Sr3NiN3 (Cmcm)

Sr3NiN3 was derived from Sr3MnN3 (Cmcm; itself a constructed crystal) by replacing Mn by Ni.

How was it computed?
Structure relaxed by r2SCAN in the program VASP. Relaxed separately: PBEsol (VASP) and the machine-learned potential MACE-MPA-0.

Computing times, on virtual CPUs of a shared Intel Xeon server
Method | k-points | One run
r2SCAN (VASP) | 5×5×6 | not given
PBEsol (VASP) | 5×5×6 | not given
HSE06 (VASP) | 3×3×4 | not given
MACE-MPA-0 | n/a | under 1 s on 1 CPU
PBEsol+DMFT (w2dynamics) | 6×6×6 | 9.6 min on 8 CPUs
One run is the wall time to compute the 14-atom cell from scratch, at fixed geometry with those k-points, plus any analysis of its bands, orbitals and charges, which differs between methods. DMFT's k-points and times are for primitive cells, which can have fewer atoms, and one run covers its bands and all the iterations of its loop.

r2SCAN tends to overstate a metal's moments. The density of states is a broadened average over interpolated bands, and can be 20% or more from the value at the Fermi level itself. Bulk Sr3NiN3 was computed with one antiparallel order, which can lower its symmetry. At its relaxed geometry under PBEsol, the parallel order ends within 15 meV per magnetic atom, so the true order is left open. That test may not hold for r2SCAN, which finds much larger moments.

Where are the atoms?
data_Sr3NiN3
_symmetry_space_group_name_H-M 'Cmcm'
_symmetry_Int_Tables_number 63
_cell_length_a 8.819
_cell_length_b 10.43
_cell_length_c 5.383
_cell_angle_alpha 90
_cell_angle_beta 90
_cell_angle_gamma 90
loop_
_atom_site_label
_atom_site_fract_x
_atom_site_fract_y
_atom_site_fract_z
N1 0 0.1248 0.25
N2 0.1921 0.3634 0.25
Ni1 0 0.3016 0.25
Sr1 0 0.1094 0.75
Sr2 0.2866 0.1207 0.25

What is known of its stability?
At 0 K, MACE-MPA-0 finds no imaginary vibration in a supercell of 28 atoms.

What does the calculation predict?
Property | Method and value
Formation energy (eV/atom) | r2SCAN gives −0.571, PBEsol gives −0.505, MACE-MPA-0 gives −0.450
Volume per atom (Å³) | r2SCAN gives 17.68, PBEsol gives 17.24, MACE-MPA-0 gives 17.88
Bulk modulus (GPa) | MACE-MPA-0 gives 60
Density of states within 0.4 eV of E_F (states/eV per atom) | r2SCAN gives 0.46, PBEsol gives 0.66

It has no band gap in r2SCAN, and the states at the Fermi level are mainly Ni d and N p. N12 in the program VASP disagrees on the formation energy, giving −0.164 eV/atom. Dynamical mean-field theory (PBEsol+DMFT in w2dynamics; U = 8.9 eV and J = 0.93 eV on Ni d; a static U of 6 eV on N p) describes the paramagnet at 600 K. Such results depend on U and J, and some true Mott insulators stay metals. The paramagnet is a metal whose quasiparticles are damped, so its mass enhancement is rough. It has a mass enhancement of 1.3 and no large unscreened d moment.